Relaxed structures: Pmmn Cu3Al(001) on P63mc CdS(10-10)

4 cells of Cu3Al(001) on 3 of CdS(10-10), with [100] along [1-210]; the film is strained by −0.5% and −0.6% in the plane and +0.6% along its normal. The learned potential PET-MAD placed the film on the substrate, for up to three pairs of terminations. DFT then relaxed up to 6 Å on each side of the interface, with the rest of the substrate held and the rest of the film rigid, and the same atoms of each slab alone.

The interface (24 Al, 36 Cd, 72 Cu and 36 S atoms), relaxed in r2SCAN+rVV10:
168
Lattice="4.1492 0 0 0 20.2823 0 0 0 46.08" pbc="T T F"
S 2.075 4.019 6.578
S 2.075 10.78 6.578
S 2.075 17.541 6.578
Cd 2.078 6.305 7.33
Cd 2.078 13.066 7.33
Cd 2.078 19.826 7.33
Cd 0 3.365 7.818
Cd 0 10.125 7.818
Cd 0 16.886 7.818
S 0.002 0.775 7.967
S 0.002 7.536 7.967
S 0.002 14.296 7.967
S 0 4.176 10.284
S 0 10.937 10.284
S 0 17.698 10.284
Cd 0 6.713 10.386
Cd 0 13.474 10.386
Cd 0 20.235 10.386
S 2.075 0.842 11.51
Cd 2.075 3.383 11.51
S 2.075 7.603 11.51
Cd 2.075 10.144 11.51
S 2.075 14.364 11.51
Cd 2.075 16.905 11.51
Cd 2.075 0.003 13.906
S 2.075 4.223 13.906
Cd 2.075 6.763 13.906
S 2.075 10.984 13.906
Cd 2.075 13.524 13.906
S 2.075 17.744 13.906
S 0 0.842 15.104
Cd 0 3.383 15.104
S 0 7.603 15.104
Cd 0 10.144 15.104
S 0 14.364 15.104
Cd 0 16.905 15.104
Cd 0 0.003 17.499
S 0 4.223 17.499
Cd 0 6.763 17.499
S 0 10.984 17.499
Cd 0 13.524 17.499
S 0 17.744 17.499
S 2.075 0.842 18.697
Cd 2.075 3.383 18.697
S 2.075 7.603 18.697
Cd 2.075 10.144 18.697
S 2.075 14.364 18.697
Cd 2.075 16.905 18.697
Cd 2.075 0.003 21.093
S 2.075 4.223 21.093
Cd 2.075 6.763 21.093
S 2.075 10.984 21.093
Cd 2.075 13.524 21.093
S 2.075 17.744 21.093
S 4.135 0.856 22.218
S 4.137 14.371 22.238
Cd 4.144 16.896 22.233
Cd 4.142 3.388 22.28
Cd 4.141 10.102 22.264
S 4.122 7.561 22.402
Cd 4.059 20.194 24.548
S 0.347 4.16 24.648
S 0.37 11.088 24.578
Cd 4.04 13.617 24.634
S 0.199 17.695 24.604
Cd 3.917 6.633 24.785
S 1.97 0.763 25.715
S 1.954 14.476 25.855
Cd 2.541 3.283 25.979
Cd 2.336 17.19 26.027
Cd 2.52 10.933 26.076
S 1.818 7.37 26.205
Cu 0.758 0.923 27.75
Cu 0.744 6 27.807
Cu 0.725 8.607 27.837
Cu 0.754 13.609 27.767
Cu 0.671 3.481 27.855
Cu 0.664 11.087 27.882
Cu 0.662 16.163 27.92
Cu 0.688 18.646 27.858
Cu 2.806 2.212 28.537
Cu 2.805 7.27 28.469
Cu 2.793 12.339 28.521
Al 2.79 14.881 28.491
Al 2.797 19.929 28.453
Al 2.785 4.713 28.552
Al 2.788 9.826 28.634
Cu 2.75 17.424 28.589
Al 0.706 2.212 29.994
Cu 0.699 4.756 30.033
Al 0.669 7.285 30.024
Al 0.7 12.36 30.006
Cu 0.711 14.875 30.026
Cu 0.711 19.968 29.985
Cu 0.702 9.818 30.074
Al 0.679 17.427 30.078
Cu 2.765 0.945 30.759
Cu 2.773 3.477 30.802
Cu 2.739 6.015 30.768
Cu 2.741 8.525 30.79
Cu 2.77 11.094 30.812
Cu 2.763 13.616 30.774
Cu 2.758 16.159 30.796
Cu 2.76 18.695 30.791
Cu 0.671 0.941 32.216
Cu 0.661 6.009 32.24
Cu 0.67 13.624 32.231
Cu 0.672 18.71 32.249
Cu 0.683 3.482 32.251
Cu 0.662 8.556 32.252
Cu 0.681 11.087 32.267
Cu 0.671 16.145 32.253
Cu 2.744 2.213 33.017
Al 2.744 4.748 33.031
Cu 2.744 7.284 33.017
Al 2.744 9.819 33.031
Cu 2.744 12.354 33.017
Al 2.744 14.889 33.031
Cu 2.744 17.425 33.017
Al 2.744 19.96 33.031
Al 0.669 2.213 34.481
Cu 0.669 4.748 34.495
Al 0.669 7.284 34.481
Cu 0.669 9.819 34.495
Al 0.669 12.354 34.481
Cu 0.669 14.89 34.495
Al 0.669 17.425 34.481
Cu 0.669 19.96 34.495
Cu 2.744 0.948 35.235
Cu 2.744 3.477 35.236
Cu 2.744 6.019 35.235
Cu 2.744 8.548 35.236
Cu 2.744 11.089 35.235
Cu 2.744 13.618 35.236
Cu 2.744 16.16 35.235
Cu 2.744 18.689 35.236
Cu 0.669 0.953 36.715
Cu 0.669 3.472 36.715
Cu 0.669 6.024 36.715
Cu 0.669 8.543 36.715
Cu 0.669 11.094 36.715
Cu 0.669 13.613 36.715
Cu 0.669 16.165 36.715
Cu 0.669 18.684 36.715
Cu 2.743 2.211 37.417
Al 2.743 4.748 37.431
Cu 2.743 7.282 37.417
Al 2.743 9.819 37.431
Cu 2.743 12.353 37.417
Al 2.743 14.889 37.431
Cu 2.743 17.423 37.417
Al 2.743 19.96 37.431
Cu 0.667 4.746 38.971
Cu 0.667 9.816 38.971
Cu 0.667 14.887 38.971
Cu 0.667 19.957 38.971
Al 0.666 2.212 39.055
Al 0.666 7.282 39.055
Al 0.666 12.353 39.055
Al 0.666 17.424 39.055
Cu 2.74 0.934 39.589
Cu 2.74 3.488 39.589
Cu 2.74 6.005 39.589
Cu 2.74 8.558 39.589
Cu 2.74 11.075 39.589
Cu 2.74 13.629 39.589
Cu 2.74 16.146 39.589
Cu 2.74 18.7 39.589

The strained slab of Pmmn Cu3Al(001) alone (24 Al and 72 Cu atoms), relaxed in r2SCAN+rVV10:
96
Lattice="4.1492 0 0 0 20.2823 0 0 0 25.6" pbc="T T F"
Cu 0.659 0.939 6.932
Cu 0.659 3.448 6.932
Cu 0.659 6.01 6.932
Cu 0.659 8.518 6.932
Cu 0.659 11.081 6.932
Cu 0.659 13.589 6.932
Cu 0.659 16.151 6.932
Cu 0.659 18.66 6.932
Cu 2.734 2.194 7.544
Al 2.734 4.729 7.481
Cu 2.734 7.264 7.544
Al 2.734 9.799 7.481
Cu 2.734 12.335 7.544
Al 2.734 14.87 7.481
Cu 2.734 17.405 7.544
Al 2.734 19.941 7.481
Al 0.66 2.194 9.075
Cu 0.66 4.729 9.109
Al 0.66 7.265 9.075
Cu 0.66 9.8 9.109
Al 0.66 12.335 9.075
Cu 0.66 14.871 9.109
Al 0.66 17.406 9.075
Cu 0.66 19.941 9.109
Cu 2.735 0.925 9.82
Cu 2.735 3.464 9.82
Cu 2.735 5.995 9.82
Cu 2.735 8.534 9.82
Cu 2.735 11.066 9.82
Cu 2.735 13.605 9.82
Cu 2.735 16.136 9.82
Cu 2.735 18.675 9.82
Cu 0.66 0.923 11.299
Cu 0.66 3.465 11.299
Cu 0.66 5.994 11.299
Cu 0.66 8.536 11.299
Cu 0.66 11.065 11.299
Cu 0.66 13.607 11.299
Cu 0.66 16.135 11.299
Cu 0.66 18.677 11.299
Cu 2.735 2.195 12.06
Al 2.735 4.73 12.074
Cu 2.735 7.265 12.06
Al 2.735 9.8 12.074
Cu 2.735 12.336 12.06
Al 2.735 14.871 12.074
Cu 2.735 17.406 12.06
Al 2.735 19.942 12.074
Al 0.661 2.195 13.524
Cu 0.661 4.73 13.538
Al 0.661 7.265 13.524
Cu 0.661 9.8 13.538
Al 0.661 12.336 13.524
Cu 0.661 14.871 13.538
Al 0.661 17.406 13.524
Cu 0.661 19.942 13.538
Cu 2.735 0.93 14.278
Cu 2.735 3.459 14.279
Cu 2.735 6 14.278
Cu 2.735 8.529 14.279
Cu 2.735 11.071 14.278
Cu 2.735 13.6 14.279
Cu 2.735 16.141 14.278
Cu 2.735 18.67 14.279
Cu 0.66 0.935 15.758
Cu 0.66 3.454 15.758
Cu 0.66 6.005 15.758
Cu 0.66 8.524 15.758
Cu 0.66 11.076 15.758
Cu 0.66 13.595 15.758
Cu 0.66 16.146 15.758
Cu 0.66 18.665 15.758
Cu 2.734 2.193 16.46
Al 2.735 4.73 16.474
Cu 2.734 7.263 16.46
Al 2.735 9.8 16.474
Cu 2.734 12.334 16.46
Al 2.735 14.871 16.474
Cu 2.734 17.405 16.46
Al 2.735 19.941 16.474
Cu 0.659 4.727 18.014
Cu 0.659 9.798 18.014
Cu 0.659 14.868 18.014
Cu 0.659 19.939 18.014
Al 0.657 2.193 18.098
Al 0.657 7.264 18.098
Al 0.657 12.334 18.098
Al 0.657 17.405 18.098
Cu 2.732 0.916 18.632
Cu 2.731 3.469 18.633
Cu 2.732 5.986 18.632
Cu 2.731 8.54 18.633
Cu 2.732 11.057 18.632
Cu 2.731 13.61 18.633
Cu 2.732 16.127 18.632
Cu 2.731 18.681 18.633

The interface (24 Al, 36 Cd, 72 Cu and 36 S atoms), relaxed in r2SCAN+rVV10:
168
Lattice="4.1492 0 0 0 20.2823 0 0 0 46.08" pbc="T T F"
S 2.075 4.019 6.504
S 2.075 10.78 6.504
S 2.075 17.541 6.504
Cd 2.078 6.305 7.256
Cd 2.078 13.066 7.256
Cd 2.078 19.826 7.256
Cd 0 3.365 7.744
Cd 0 10.125 7.744
Cd 0 16.886 7.744
S 0.002 0.775 7.893
S 0.002 7.536 7.893
S 0.002 14.296 7.893
S 0 4.176 10.21
S 0 10.937 10.21
S 0 17.698 10.21
Cd 0 6.713 10.312
Cd 0 13.474 10.312
Cd 0 20.235 10.312
S 2.075 0.842 11.436
Cd 2.075 3.383 11.436
S 2.075 7.603 11.436
Cd 2.075 10.144 11.436
S 2.075 14.364 11.436
Cd 2.075 16.905 11.436
Cd 2.075 0.003 13.832
S 2.075 4.223 13.832
Cd 2.075 6.763 13.832
S 2.075 10.984 13.832
Cd 2.075 13.524 13.832
S 2.075 17.744 13.832
S 0 0.842 15.03
Cd 0 3.383 15.03
S 0 7.603 15.03
Cd 0 10.144 15.03
S 0 14.364 15.03
Cd 0 16.905 15.03
Cd 0 0.003 17.425
S 0 4.223 17.425
Cd 0 6.763 17.425
S 0 10.984 17.425
Cd 0 13.524 17.425
S 0 17.744 17.425
S 2.075 0.842 18.623
Cd 2.075 3.383 18.623
S 2.075 7.603 18.623
Cd 2.075 10.144 18.623
S 2.075 14.364 18.623
Cd 2.075 16.905 18.623
Cd 2.075 0.003 21.019
S 2.075 4.223 21.019
Cd 2.075 6.763 21.019
S 2.075 10.984 21.019
Cd 2.075 13.524 21.019
S 2.075 17.744 21.019
S 4.122 0.854 22.235
Cd 4.137 3.4 22.228
S 4.121 7.622 22.181
Cd 4.144 10.174 22.212
S 4.137 14.315 22.201
Cd 4.136 16.835 22.157
Cd 3.844 6.681 24.498
S 0.403 17.702 24.48
Cd 3.945 20.161 24.543
S 0.505 4.239 24.56
S 0.355 10.977 24.586
Cd 4.114 13.502 24.624
S 1.747 7.593 25.728
S 2.039 14.49 25.699
Cd 2.628 17.075 25.917
S 1.824 0.388 26.002
Cd 2.553 10.208 25.961
Cd 2.796 3.812 26.157
Al 1.026 1.545 27.846
Al 1.079 6.553 27.773
Cu 1.071 14.111 27.76
Cu 1.056 19.212 27.775
Cu 1.023 9.088 27.895
Al 0.997 11.606 27.928
Cu 0.975 4.036 27.951
Al 0.948 16.675 28.006
Cu 3.106 5.31 28.549
Cu 3.066 17.932 28.534
Cu 3.135 0.193 28.585
Cu 3.093 2.747 28.593
Cu 3.154 7.813 28.613
Cu 3.085 10.351 28.579
Cu 3.116 12.874 28.57
Cu 3.094 15.393 28.575
Cu 1.025 0.208 30.011
Cu 1.048 7.806 30.034
Cu 1.021 12.898 30.032
Cu 1.011 2.753 30.098
Cu 1.018 5.284 30.071
Cu 0.998 10.328 30.094
Cu 1.011 15.383 30.051
Cu 0.989 18 30.055
Cu 3.073 1.477 30.797
Al 3.087 4.022 30.831
Cu 3.09 6.537 30.814
Al 3.083 9.079 30.84
Cu 3.074 11.607 30.798
Al 3.077 14.141 30.838
Cu 3.07 16.687 30.787
Al 3.068 19.214 30.825
Al 0.99 1.469 32.297
Cu 0.999 4.007 32.332
Al 0.996 6.54 32.291
Cu 0.995 9.07 32.306
Al 0.992 11.616 32.291
Cu 0.993 14.152 32.296
Al 0.991 16.69 32.279
Cu 0.988 19.227 32.293
Cu 3.064 0.206 33.071
Cu 3.065 2.739 33.071
Cu 3.064 5.277 33.071
Cu 3.065 7.809 33.071
Cu 3.064 10.348 33.071
Cu 3.065 12.88 33.071
Cu 3.064 15.418 33.071
Cu 3.065 17.951 33.071
Cu 0.99 0.204 34.519
Cu 0.99 2.741 34.518
Cu 0.99 5.274 34.519
Cu 0.99 7.812 34.518
Cu 0.99 10.345 34.519
Cu 0.99 12.883 34.518
Cu 0.99 15.415 34.519
Cu 0.99 17.953 34.518
Cu 3.065 1.471 35.265
Al 3.064 4.008 35.263
Cu 3.065 6.542 35.265
Al 3.064 9.078 35.263
Cu 3.065 11.612 35.265
Al 3.064 14.149 35.263
Cu 3.065 16.683 35.265
Al 3.064 19.22 35.263
Al 0.99 1.473 36.742
Al 0.99 6.543 36.742
Al 0.99 11.614 36.742
Al 0.99 16.684 36.742
Cu 0.99 4.007 36.765
Cu 0.99 9.078 36.765
Cu 0.99 14.148 36.765
Cu 0.99 19.219 36.765
Cu 3.063 0.204 37.467
Cu 3.065 2.739 37.467
Cu 3.063 5.275 37.467
Cu 3.065 7.809 37.467
Cu 3.063 10.345 37.467
Cu 3.065 12.88 37.467
Cu 3.063 15.416 37.467
Cu 3.065 17.951 37.467
Cu 0.99 0.207 39.006
Cu 0.99 2.731 39.005
Cu 0.99 5.277 39.006
Cu 0.99 7.802 39.005
Cu 0.99 10.348 39.006
Cu 0.99 12.873 39.005
Cu 0.99 15.419 39.006
Cu 0.99 17.943 39.005
Cu 3.066 1.47 39.626
Cu 3.066 6.54 39.626
Cu 3.066 11.611 39.626
Cu 3.066 16.682 39.626
Al 3.064 4.005 39.67
Al 3.064 9.076 39.67
Al 3.064 14.146 39.67
Al 3.064 19.217 39.67

The strained slab of Pmmn Cu3Al(001) alone (24 Al and 72 Cu atoms), relaxed in r2SCAN+rVV10:
96
Lattice="4.1492 0 0 0 20.2823 0 0 0 25.6" pbc="T T F"
Al 0.972 1.449 6.89
Al 0.972 6.52 6.89
Al 0.972 11.59 6.89
Al 0.972 16.661 6.89
Cu 0.973 3.985 6.951
Cu 0.973 9.055 6.951
Cu 0.973 14.126 6.951
Cu 0.973 19.196 6.951
Cu 3.047 0.185 7.558
Cu 3.047 2.713 7.558
Cu 3.047 5.256 7.558
Cu 3.047 7.783 7.558
Cu 3.047 10.326 7.558
Cu 3.047 12.854 7.558
Cu 3.047 15.397 7.558
Cu 3.047 17.924 7.558
Cu 0.973 0.183 9.092
Cu 0.973 2.717 9.092
Cu 0.973 5.253 9.092
Cu 0.973 7.788 9.092
Cu 0.973 10.324 9.092
Cu 0.973 12.858 9.092
Cu 0.973 15.395 9.092
Cu 0.973 17.929 9.092
Cu 3.048 1.45 9.804
Al 3.048 3.985 9.824
Cu 3.048 6.521 9.804
Al 3.048 9.056 9.824
Cu 3.048 11.591 9.804
Al 3.048 14.126 9.824
Cu 3.048 16.662 9.804
Al 3.048 19.197 9.824
Al 0.973 1.451 11.313
Cu 0.973 3.986 11.316
Al 0.973 6.521 11.313
Cu 0.973 9.056 11.316
Al 0.973 11.592 11.313
Cu 0.973 14.127 11.316
Al 0.973 16.662 11.313
Cu 0.973 19.198 11.316
Cu 3.047 0.185 12.075
Cu 3.048 2.717 12.076
Cu 3.047 5.255 12.075
Cu 3.048 7.788 12.076
Cu 3.047 10.326 12.075
Cu 3.048 12.858 12.076
Cu 3.047 15.396 12.075
Cu 3.048 17.929 12.076
Cu 0.974 0.182 13.524
Cu 0.973 2.72 13.523
Cu 0.974 5.253 13.524
Cu 0.973 7.79 13.523
Cu 0.974 10.323 13.524
Cu 0.973 12.861 13.523
Cu 0.974 15.394 13.524
Cu 0.973 17.932 13.523
Cu 3.048 1.449 14.269
Al 3.048 3.986 14.268
Cu 3.048 6.52 14.269
Al 3.048 9.057 14.268
Cu 3.048 11.59 14.269
Al 3.048 14.127 14.268
Cu 3.048 16.661 14.269
Al 3.048 19.198 14.268
Al 0.973 1.451 15.746
Al 0.973 6.522 15.746
Al 0.973 11.592 15.746
Al 0.973 16.663 15.746
Cu 0.973 3.985 15.769
Cu 0.973 9.056 15.769
Cu 0.973 14.126 15.769
Cu 0.973 19.197 15.769
Cu 3.047 0.183 16.471
Cu 3.048 2.717 16.471
Cu 3.047 5.253 16.471
Cu 3.048 7.788 16.471
Cu 3.047 10.324 16.471
Cu 3.048 12.858 16.471
Cu 3.047 15.395 16.471
Cu 3.048 17.929 16.471
Cu 0.974 0.185 18.01
Cu 0.973 2.71 18.009
Cu 0.974 5.256 18.01
Cu 0.973 7.78 18.009
Cu 0.974 10.326 18.01
Cu 0.973 12.851 18.009
Cu 0.974 15.397 18.01
Cu 0.973 17.922 18.009
Cu 3.049 1.448 18.63
Cu 3.049 6.519 18.63
Cu 3.049 11.59 18.63
Cu 3.049 16.66 18.63
Al 3.047 3.984 18.674
Al 3.047 9.054 18.674
Al 3.047 14.125 18.674
Al 3.047 19.195 18.674
